Relaxed surfaces of Mn10Zn2C5 (C2/m)

Miller indices refer to the conventional cell with roughly a = 13.7 Å, b = 2.9 Å, c = 9.8 Å, beta = 97.9°. A slab's termination, or an adsorbate's site, needn't be the most stable one. Unless it was free, the lattice is the bulk crystal's, which may come from another functional.

A (203) slab (20 C, 40 Mn and 8 Zn atoms, net moment 112 μB), relaxed in r2SCAN:
68
Lattice="2.8828 0 0 -1.4414 23.3793 0 0 0 25.4943" pbc="T T F"
Mn 1.441 21.039 6.97
Mn 0 23.292 7.468
C 1.441 3.825 7.734
Mn 0 5.175 7.717
Mn 0 2.539 8.022
C 0 21.415 8.269
Zn 1.441 7.515 8.394
C 1.441 11.279 8.541
Mn 0 12.627 8.546
C 0 0.633 8.624
Mn 0 9.922 8.751
Zn 1.441 14.786 9.245
C 1.441 18.436 9.197
Mn 0 19.701 9.213
Mn 0 17.114 9.523
Mn 1.441 22.098 9.461
Mn 1.441 3.921 9.773
Mn 1.441 1.077 9.871
Mn 0 6.27 10.328
Mn 1.441 11.363 10.631
Mn 1.441 8.66 10.784
C 0 9.975 10.774
C 0 4.378 11.003
Zn 0 13.586 11.296
Mn 1.441 18.686 11.308
C 0 17.303 11.502
C 1.441 6.841 11.554
Zn 0 21.017 11.583
Mn 1.441 15.941 11.665
C 1.441 1.253 11.807
Mn 0 2.571 11.755
Mn 1.441 23.28 12.032
Mn 1.441 4.937 12.228
Mn 0 10.013 12.715
Mn 0 7.289 12.78
Mn 1.441 12.365 13.266
Mn 0 17.402 13.462
Mn 0 14.731 13.74
C 1.441 16.049 13.687
Mn 1.441 1.362 13.829
C 1.441 10.461 13.94
Zn 1.441 19.664 13.911
C 0 -0.001 13.992
Zn 0 3.717 14.198
Mn 0 21.995 14.186
C 0 12.924 14.491
C 0 7.328 14.72
Mn 1.441 8.642 14.711
Mn 1.441 5.939 14.863
Mn 0 11.032 15.166
Mn 1.441 16.226 15.623
Mn 1.441 13.381 15.722
Mn 0 0.188 15.972
Mn 0 18.583 16.033
Zn 1.441 2.516 16.25
Mn 1.441 20.98 16.281
C 0 22.245 16.297
Mn 0 7.38 16.744
Mn 0 4.675 16.948
C 0 16.669 16.87
C 1.441 6.023 16.953
Zn 1.441 9.787 17.1
C 1.441 19.266 17.225
Mn 0 14.764 17.472
Mn 0 12.127 17.777
C 1.441 13.477 17.76
Mn 1.441 17.39 18.027
Mn 0 19.643 18.525

A (001) slab (10 C, 20 Mn and 4 Zn atoms, net moment 54.6 μB), relaxed in r2SCAN with the first 18 atoms held:
34
Lattice="2.8828 0 0 -1.4414 6.677 0 0 0 33.071" pbc="T T F"
Mn 1.441 3.778 11.886
Mn 0 1.48 12.496
C 1.441 0.297 13.076
Mn 1.441 5.806 13.8
Zn 0 3.509 14.294
Mn 1.441 1.216 14.875
C 0 0 15.56
Mn 0 5.461 16.245
Zn 1.441 3.168 16.826
Mn 0 0.871 17.32
C 0 6.38 18.044
Mn 1.441 5.197 18.624
Mn 0 2.899 19.234
Mn 1.441 0.588 19.769
C 1.441 3.931 20.111
C 0 1.498 20.695
Mn 0 4.842 21.036
Mn 1.441 2.531 21.572
Mn 0 1.974 7.537
Zn 1.441 4.123 7.491
C 1.441 0.839 8.206
Mn 1.441 6.43 8.907
Mn 0 4.14 9.611
Mn 1.441 1.817 10.012
C 1.441 5.193 10.444
C 0 2.727 11.001
Mn 0 6.11 11.343
Mn 0 0.25 22.22
C 0 5.741 22.763
Mn 1.441 4.539 23.472
Zn 0 2.26 23.956
Mn 0 6.629 24.605
C 1.441 5.471 25.363
Mn 0 4.224 25.836

A (101) slab (15 C, 30 Mn and 6 Zn atoms, net moment 83.6 μB), relaxed in r2SCAN with the first 21 atoms held:
51
Lattice="2.8828 0 0 0 17.522 0 0 0 26.096" pbc="T T F"
Mn 0 17.137 10.743
Zn 1.441 8.334 10.831
Mn 1.441 1.837 11.574
Mn 0 10.566 11.615
C 1.441 11.958 11.716
Mn 0 13.35 11.817
Mn 1.441 4.557 11.858
Zn 1.441 15.582 12.601
Mn 0 6.779 12.689
C 0 4.804 13.132
Mn 0 0.247 13.459
C 1.441 1.621 13.501
Mn 1.441 9.031 13.451
C 0 10.337 13.622
Mn 0 2.927 13.672
Mn 1.441 11.711 13.664
C 1.441 7.154 13.991
Mn 1.441 5.179 14.434
Zn 0 13.898 14.522
Mn 0 7.401 15.265
Mn 1.441 16.13 15.306
Zn 0 2.79 7.4
Mn 1.441 5.084 7.94
C 0 6.432 7.925
Mn 1.441 7.784 8.118
Mn 0 16.583 8.056
Mn 1.441 1.179 9.007
Zn 0 9.927 9.023
C 1.441 16.689 9.424
C 0 13.57 9.714
Mn 0 3.481 9.839
Mn 1.441 12.206 9.751
C 1.441 4.809 9.94
Mn 0 6.18 9.994
Mn 1.441 14.817 9.995
C 0 1.563 10.322
C 0 0.007 15.395
Mn 1.441 1.394 15.494
Mn 0 10.179 15.574
Zn 0 3.618 16.228
Mn 1.441 12.424 16.407
C 1.441 10.417 16.881
Mn 1.441 5.838 17.13
Mn 0 14.707 17.12
Mn 1.441 8.473 17.219
C 0 7.17 17.302
C 1.441 15.927 17.411
Mn 0 17.29 17.367
C 0 12.863 17.711
Mn 0 10.9 18.157
Mn 1.441 13.015 19.061

A (100) slab (10 C, 20 Mn and 4 Zn atoms, net moment 54.3 μB), relaxed in r2SCAN:
34
Lattice="2.8828 0 0 0 9.766 0 0 0 27.5401" pbc="T T F"
Mn 0 5.537 7.248
Zn 1.441 7.745 7.49
C 1.441 4.444 8.044
Mn 0 3.573 8.996
Mn 1.441 0.844 9.222
Mn 0 8.231 9.542
Mn 1.441 5.823 9.56
C 0 1.896 10.088
C 1.441 9.114 10.541
C 0 6.631 10.652
Mn 1.441 2.704 11.173
Mn 0 0.321 11.495
Mn 0 5.006 11.672
Mn 1.441 7.509 11.72
C 1.441 4.11 12.575
Mn 0 3.231 13.602
Zn 1.441 0.836 13.668
Mn 1.441 5.682 13.938
Zn 0 8.077 13.872
C 0 4.803 14.966
Mn 0 1.404 15.82
Mn 1.441 3.907 15.868
Mn 1.441 8.592 16.045
Mn 0 6.209 16.368
C 1.441 2.282 16.888
C 0 9.565 16.999
C 1.441 7.018 17.452
Mn 1.441 0.682 17.998
Mn 0 3.09 17.98
Mn 0 8.069 18.318
Mn 1.441 5.34 18.544
C 0 4.469 19.496
Zn 0 1.168 20.051
Mn 1.441 3.376 20.292
